Relaxed structures: Fd-3m LaPt2(111) on P63mc AlN(11-20)

2 cells of LaPt2(111) on 2 of AlN(11-20), with [10-1] along [1-100]; the film is strained by +4.1% and −2.6% in the plane and −0.4% along its normal. The learned potential PET-MAD placed the film on the substrate, for up to three pairs of terminations. DFT then relaxed up to 6 Å on each side of the interface, with the rest of the substrate held and the rest of the film rigid, and the same atoms of each slab alone.

The interface (48 Al, 12 La, 48 N and 24 Pt atoms), relaxed in r2SCAN+rVV10:
132
Lattice="0 5.3721 0 -9.9436 0 0 0 0 44.8" pbc="T T F"
N -6.837 0.896 7.085
N -1.865 0.896 7.085
N -9.321 4.478 7.086
N -4.349 4.478 7.086
Al -5.074 0.734 7.256
Al -0.103 0.734 7.256
Al -7.559 4.64 7.253
Al -2.587 4.64 7.253
N -9.352 1.79 8.606
Al -7.456 1.804 8.568
N -4.381 1.79 8.606
Al -2.484 1.804 8.568
N -6.867 3.582 8.604
Al -4.971 3.568 8.567
N -1.895 3.582 8.604
Al 0.001 3.568 8.567
N -6.881 0.905 10.161
Al -4.981 0.891 10.18
N -1.909 0.905 10.161
Al -0.009 0.891 10.18
N -9.366 4.468 10.16
Al -7.466 4.482 10.179
N -4.394 4.468 10.16
Al -2.494 4.482 10.179
N -9.361 1.79 11.713
Al -7.466 1.794 11.716
N -4.389 1.79 11.713
Al -2.494 1.794 11.716
N -6.876 3.582 11.713
Al -4.98 3.579 11.715
N -1.904 3.582 11.713
Al -0.009 3.579 11.715
N -6.878 0.895 13.262
Al -4.98 0.895 13.262
N -1.906 0.895 13.262
Al -0.008 0.895 13.262
N -9.364 4.477 13.262
Al -7.466 4.477 13.262
N -4.392 4.477 13.262
Al -2.494 4.477 13.262
N -9.364 1.791 14.813
Al -7.466 1.791 14.813
N -4.392 1.791 14.813
Al -2.494 1.791 14.813
N -6.878 3.581 14.813
Al -4.98 3.581 14.813
N -1.906 3.581 14.813
Al -0.008 3.581 14.813
N -6.878 0.895 16.363
Al -4.98 0.895 16.363
N -1.906 0.895 16.363
Al -0.008 0.895 16.363
N -9.364 4.477 16.363
Al -7.466 4.477 16.363
N -4.392 4.477 16.363
Al -2.494 4.477 16.363
N -9.364 1.791 17.914
Al -7.466 1.791 17.914
N -4.392 1.791 17.914
Al -2.494 1.791 17.914
N -6.878 3.581 17.914
Al -4.98 3.581 17.914
N -1.906 3.581 17.914
Al -0.008 3.581 17.914
N -6.879 0.895 19.466
Al -4.981 0.894 19.456
N -1.91 0.893 19.471
Al -0.014 0.892 19.466
N -9.368 4.471 19.48
Al -7.474 4.476 19.472
N -4.394 4.478 19.459
Al -2.493 4.474 19.465
N -9.373 1.779 21.018
Al -7.481 1.792 21.006
N -4.393 1.796 20.998
Al -2.494 1.79 21.025
N -6.893 3.586 21.039
Al -4.993 3.579 20.994
N -1.904 3.578 21.01
Al -0.008 3.575 21.045
Al -4.98 0.901 22.542
N -4.389 4.498 22.526
N -6.871 0.892 22.56
N -1.91 0.872 22.587
Al -0.019 0.887 22.584
N -9.367 4.474 22.624
Al -7.479 4.483 22.618
Al -2.491 4.46 22.568
Al -7.514 1.848 24.025
N -4.378 1.811 24.047
Al -4.979 3.569 24.012
N -9.357 1.81 24.063
Al -2.501 1.775 24.126
N -1.932 3.546 24.069
N -6.835 3.591 24.162
Al -0.053 3.576 24.187
La -5.051 1.155 26.22
La -2.548 4.019 26.349
La -9.528 1.25 26.391
La -6.924 3.903 26.592
Pt -9.657 3.957 26.795
Pt -2.407 1.322 26.893
Pt -6.282 1.296 28.912
Pt -3.812 2.627 28.992
Pt -3.816 5.303 29.015
Pt -8.689 2.619 29.055
Pt -1.235 3.954 29.108
Pt -8.676 5.284 29.066
La -1.324 1.27 30.254
La -6.227 3.958 30.392
Pt -7.878 1.267 31.239
Pt -2.955 3.954 31.238
La -4.531 1.269 31.722
La -9.502 3.955 31.722
Pt -9.539 1.263 33.412
Pt -7.06 2.613 33.419
Pt -2.079 2.612 33.415
Pt -4.567 3.949 33.412
Pt -7.051 5.298 33.415
Pt -2.088 5.299 33.419
La -4.519 1.27 35.119
La -9.491 3.956 35.119
Pt -1.214 1.267 35.595
Pt -6.186 3.953 35.595
La -7.753 1.274 36.74
La -2.781 3.96 36.74
Pt -5.258 2.603 37.746
Pt -0.287 2.633 37.742
Pt -5.259 5.319 37.742
Pt -0.286 5.289 37.746
Pt -2.847 1.274 37.778
Pt -7.818 3.96 37.778

The strained slab of Fd-3m LaPt2(111) alone (12 La and 24 Pt atoms), relaxed in r2SCAN+rVV10:
36
Lattice="0 5.3721 0 -9.9436 0 0 0 0 25.6" pbc="T T F"
La -2.382 3.899 7.028
La -9.301 1.211 7.101
La -4.825 1.212 7.131
Pt -9.571 3.896 7.602
Pt -2.184 1.213 7.956
La -6.68 3.897 8.25
Pt -6.518 1.21 9.584
Pt -4.029 2.582 9.706
Pt -4.027 5.212 9.706
Pt -1.435 3.897 9.796
Pt -8.9 2.555 9.916
Pt -8.9 5.238 9.916
La -1.514 1.21 11.096
La -6.314 3.896 11.504
Pt -7.936 1.21 12.049
Pt -3.048 3.896 12.029
La -4.633 1.21 12.541
La -9.605 3.896 12.541
Pt -9.642 1.203 14.231
Pt -7.163 2.553 14.239
Pt -2.182 2.553 14.234
Pt -4.67 3.889 14.231
Pt -7.154 5.239 14.234
Pt -2.191 5.239 14.239
La -4.622 1.21 15.938
La -9.593 3.896 15.938
Pt -1.317 1.208 16.415
Pt -6.289 3.894 16.415
La -7.856 1.215 17.56
La -2.884 3.901 17.56
Pt -2.949 1.214 18.597
Pt -5.361 2.543 18.565
Pt -0.39 2.573 18.561
Pt -7.921 3.901 18.597
Pt -0.389 5.229 18.565
Pt -5.362 5.259 18.561

The interface (48 Al, 12 La, 48 N and 24 Pt atoms), relaxed in r2SCAN+rVV10:
132
Lattice="0 5.3721 0 -9.9436 0 0 0 0 44.8" pbc="T T F"
N -6.837 0.896 6.65
N -1.865 0.896 6.65
N -9.321 4.478 6.651
N -4.349 4.478 6.651
Al -5.074 0.734 6.822
Al -0.103 0.734 6.822
Al -7.559 4.64 6.818
Al -2.587 4.64 6.818
Al -7.456 1.804 8.133
Al -2.484 1.804 8.133
Al -4.971 3.568 8.133
Al 0.001 3.568 8.133
N -9.352 1.79 8.171
N -4.381 1.79 8.171
N -6.867 3.582 8.169
N -1.895 3.582 8.169
N -6.881 0.905 9.726
Al -4.981 0.891 9.745
N -1.909 0.905 9.726
Al -0.009 0.891 9.745
N -9.366 4.468 9.726
Al -7.466 4.482 9.745
N -4.394 4.468 9.726
Al -2.494 4.482 9.745
N -9.361 1.79 11.279
Al -7.466 1.794 11.281
N -4.389 1.79 11.279
Al -2.494 1.794 11.281
N -6.876 3.582 11.278
Al -4.98 3.579 11.28
N -1.904 3.582 11.278
Al -0.009 3.579 11.28
N -6.878 0.895 12.827
Al -4.98 0.895 12.827
N -1.906 0.895 12.827
Al -0.008 0.895 12.827
N -9.364 4.477 12.827
Al -7.466 4.477 12.827
N -4.392 4.477 12.827
Al -2.494 4.477 12.827
N -9.364 1.791 14.378
Al -7.466 1.791 14.378
N -4.392 1.791 14.378
Al -2.494 1.791 14.378
N -6.878 3.581 14.378
Al -4.98 3.581 14.378
N -1.906 3.581 14.378
Al -0.008 3.581 14.378
N -6.878 0.895 15.929
Al -4.98 0.895 15.929
N -1.906 0.895 15.929
Al -0.008 0.895 15.929
N -9.364 4.477 15.929
Al -7.466 4.477 15.929
N -4.392 4.477 15.929
Al -2.494 4.477 15.929
N -9.364 1.791 17.48
Al -7.466 1.791 17.48
N -4.392 1.791 17.48
Al -2.494 1.791 17.48
N -6.878 3.581 17.48
Al -4.98 3.581 17.48
N -1.906 3.581 17.48
Al -0.008 3.581 17.48
N -6.882 0.891 19.032
Al -4.986 0.907 19.034
N -1.905 0.896 19.035
Al -0.008 0.882 19.026
N -9.364 4.461 19.039
Al -7.463 4.469 19.037
N -4.393 4.49 19.027
Al -2.498 4.48 19.029
N -9.372 1.75 20.591
Al -7.469 1.772 20.595
N -4.39 1.819 20.58
Al -2.496 1.8 20.578
Al -0.017 3.542 20.57
N -6.878 3.565 20.586
Al -4.984 3.606 20.573
N -1.912 3.591 20.586
Al -9.938 0.809 22.135
N -6.866 0.846 22.116
N -1.899 0.895 22.149
N -9.352 4.399 22.146
N -4.381 4.558 22.119
Al -4.997 0.962 22.151
Al -7.476 4.432 22.163
Al -2.493 4.498 22.153
Al -2.567 1.897 23.579
N -4.401 1.96 23.647
Al -9.926 3.307 23.553
N -1.796 3.559 23.571
Al -5.117 3.699 23.569
N -9.279 1.605 23.67
N -6.931 3.464 23.668
Al -7.407 1.617 23.762
Pt -6.644 5.007 25.41
Pt -1.553 2.86 25.634
La -9.786 0.45 25.734
La -4.811 1.96 26.017
Pt -7.419 1.109 27.602
Pt -2.417 1.081 27.716
Pt -4.958 4.968 27.742
Pt -9.913 2.536 27.802
Pt -7.461 3.788 27.804
Pt -2.475 3.771 27.931
La -9.933 5.141 29.297
La -4.981 2.38 29.397
Pt -8.272 2.314 29.957
Pt -3.374 5.192 29.98
La -6.712 5.061 30.446
La -1.71 2.45 30.509
Pt -9.153 1.086 32.19
Pt -4.173 1.087 32.195
Pt -6.665 2.423 32.187
Pt -9.144 3.773 32.195
Pt -4.181 3.772 32.19
Pt -1.693 5.109 32.187
La -1.702 2.43 33.877
La -6.673 5.116 33.877
Pt -5.052 2.43 34.425
Pt -0.08 5.116 34.425
La -8.412 2.434 34.892
La -3.44 5.12 34.892
Pt -5.942 1.079 36.667
Pt -0.966 1.102 36.664
Pt -3.424 2.428 36.661
Pt -5.938 3.789 36.664
Pt -0.97 3.765 36.667
Pt -8.396 5.114 36.661
La -8.356 2.441 38.151
La -3.385 5.127 38.151

The strained slab of Fd-3m LaPt2(111) alone (12 La and 24 Pt atoms), relaxed in r2SCAN+rVV10:
36
Lattice="0 5.3721 0 -9.9436 0 0 0 0 25.92" pbc="T T F"
Pt -1.543 2.395 6.704
Pt -6.881 5.083 6.687
La -0.057 5.09 6.942
La -5.609 2.415 6.969
Pt -2.599 1.032 8.869
Pt -7.634 1.054 8.933
Pt -0.157 2.421 8.942
Pt -7.623 3.749 8.937
Pt -2.669 3.7 8.876
Pt -5.133 5.106 8.858
La -5.1 2.396 10.443
La -0.186 5.088 10.476
Pt -8.488 2.4 11.105
Pt -3.497 5.083 11.06
La -1.886 2.396 11.62
La -6.839 5.083 11.618
Pt -9.332 1.055 13.305
Pt -4.351 1.056 13.31
Pt -6.844 2.392 13.302
Pt -9.323 3.742 13.31
Pt -4.36 3.741 13.305
Pt -1.872 5.078 13.302
La -1.88 2.4 14.992
La -6.852 5.085 14.992
Pt -5.231 2.399 15.54
Pt -0.259 5.085 15.54
La -8.59 2.403 16.007
La -3.618 5.089 16.007
Pt -6.12 1.048 17.782
Pt -1.144 1.071 17.779
Pt -3.603 2.397 17.776
Pt -1.148 3.734 17.782
Pt -6.116 3.758 17.779
Pt -8.575 5.083 17.776
La -8.535 2.41 19.266
La -3.563 5.096 19.266

The interface (48 Al, 12 La, 48 N and 24 Pt atoms), relaxed in r2SCAN+rVV10:
132
Lattice="0 5.3721 0 -9.9436 0 0 0 0 44.8" pbc="T T F"
N -6.837 0.896 6.656
N -1.865 0.896 6.656
N -9.321 4.478 6.657
N -4.349 4.478 6.657
Al -5.074 0.734 6.827
Al -0.103 0.734 6.827
Al -7.559 4.64 6.824
Al -2.587 4.64 6.824
Al -7.456 1.804 8.139
Al -2.484 1.804 8.139
Al -4.971 3.568 8.138
Al 0.001 3.568 8.138
N -9.352 1.79 8.177
N -4.381 1.79 8.177
N -6.867 3.582 8.175
N -1.895 3.582 8.175
N -6.881 0.905 9.732
N -1.909 0.905 9.732
N -9.366 4.468 9.732
N -4.394 4.468 9.732
Al -4.981 0.891 9.751
Al -0.009 0.891 9.751
Al -7.466 4.482 9.75
Al -2.494 4.482 9.75
N -9.361 1.79 11.284
Al -7.466 1.794 11.287
N -4.389 1.79 11.284
Al -2.494 1.794 11.287
N -6.876 3.582 11.284
Al -4.98 3.579 11.286
N -1.904 3.582 11.284
Al -0.009 3.579 11.286
N -6.878 0.895 12.833
Al -4.98 0.895 12.833
N -1.906 0.895 12.833
Al -0.008 0.895 12.833
N -9.364 4.477 12.833
Al -7.466 4.477 12.833
N -4.392 4.477 12.833
Al -2.494 4.477 12.833
N -9.364 1.791 14.384
Al -7.466 1.791 14.384
N -4.392 1.791 14.384
Al -2.494 1.791 14.384
N -6.878 3.581 14.384
Al -4.98 3.581 14.384
N -1.906 3.581 14.384
Al -0.008 3.581 14.384
N -6.878 0.895 15.934
Al -4.98 0.895 15.934
N -1.906 0.895 15.934
Al -0.008 0.895 15.934
N -9.364 4.477 15.934
Al -7.466 4.477 15.934
N -4.392 4.477 15.934
Al -2.494 4.477 15.934
N -9.364 1.791 17.485
Al -7.466 1.791 17.485
N -4.392 1.791 17.485
Al -2.494 1.791 17.485
N -6.878 3.581 17.485
Al -4.98 3.581 17.485
N -1.906 3.581 17.485
Al -0.008 3.581 17.485
N -6.874 0.875 19.012
Al -4.979 0.89 19.046
N -1.902 0.901 19.024
Al -0.003 0.898 19.046
Al -7.47 4.462 19.041
Al -2.501 4.486 19.025
N -9.367 4.475 19.055
N -4.398 4.466 19.062
Al -7.466 1.767 20.53
Al -2.502 1.834 20.522
N -9.361 1.796 20.595
N -4.391 1.777 20.602
Al -9.942 3.602 20.645
N -6.891 3.554 20.588
Al -4.99 3.573 20.65
N -1.909 3.622 20.582
N -6.845 0.813 22.064
N -1.894 0.981 22.105
Al -2.52 4.587 22.088
Al -4.956 0.873 22.216
Al -0.011 0.931 22.201
Al -7.478 4.429 22.168
N -9.372 4.513 22.221
N -4.399 4.454 22.232
Al -7.613 1.831 23.32
Al -2.61 2.161 23.314
N -6.855 3.442 23.629
N -1.915 3.768 23.628
N -4.294 1.767 23.7
N -9.358 1.888 23.675
Al -5.012 3.487 23.929
Al -0.083 3.625 23.86
La -2.628 5.286 25.432
La -7.586 3.175 25.896
Pt -4.945 4.282 26.721
Pt -0.17 4.083 26.75
Pt -0.121 1.362 27.139
Pt -5.038 1.609 27.178
Pt -2.562 2.706 27.159
Pt -7.524 0.314 27.259
La -2.438 0.089 28.79
La -7.369 2.818 28.989
Pt -0.718 2.946 29.248
Pt -5.649 5.343 29.254
La -9.163 0.159 29.807
La -4.111 2.765 29.822
Pt -4.102 0.117 31.53
Pt -6.582 1.467 31.537
Pt -1.618 1.466 31.532
Pt -9.074 2.803 31.53
Pt -6.59 4.152 31.532
Pt -1.61 4.153 31.537
La -9.082 0.125 33.202
La -4.111 2.811 33.202
Pt -2.485 0.124 33.746
Pt -7.457 2.81 33.746
La -5.845 0.127 34.34
La -0.873 2.813 34.34
Pt -0.878 0.121 35.944
Pt -5.85 2.807 35.944
Pt -8.335 1.473 35.95
Pt -3.355 1.477 35.951
Pt -8.327 4.163 35.951
Pt -3.363 4.159 35.95
La -5.73 0.148 37.837
La -0.758 2.834 37.837
Pt -9.268 0.143 38.148
Pt -4.296 2.829 38.148

The strained slab of Fd-3m LaPt2(111) alone (12 La and 24 Pt atoms), relaxed in r2SCAN+rVV10:
36
Lattice="0 5.3721 0 -9.9436 0 0 0 0 25.92" pbc="T T F"
La -2.544 0.062 6.717
La -7.508 2.734 6.703
Pt -7.501 0.183 8.169
Pt -4.842 1.322 8.171
Pt -0.139 1.31 8.202
Pt -2.535 2.871 8.187
Pt -9.828 4.023 8.183
Pt -5.113 3.984 8.193
La -2.508 0.095 9.966
La -7.493 2.78 9.95
Pt -5.868 0.097 10.398
Pt -0.895 2.784 10.403
La -9.212 0.093 10.943
La -4.253 2.779 10.939
Pt -4.23 0.087 12.648
Pt -9.202 2.773 12.648
Pt -6.71 1.437 12.656
Pt -1.746 1.437 12.651
Pt -6.718 4.123 12.651
Pt -1.738 4.123 12.656
La -9.21 0.095 14.321
La -4.239 2.781 14.321
Pt -2.613 0.095 14.865
Pt -7.585 2.78 14.865
La -5.973 0.097 15.459
La -1.001 2.784 15.459
Pt -1.006 0.091 17.062
Pt -8.462 1.443 17.069
Pt -3.483 1.447 17.07
Pt -5.978 2.777 17.062
Pt -8.455 4.133 17.07
Pt -3.491 4.129 17.069
La -5.858 0.119 18.956
La -0.886 2.805 18.956
Pt -9.396 0.113 19.267
Pt -4.424 2.799 19.267
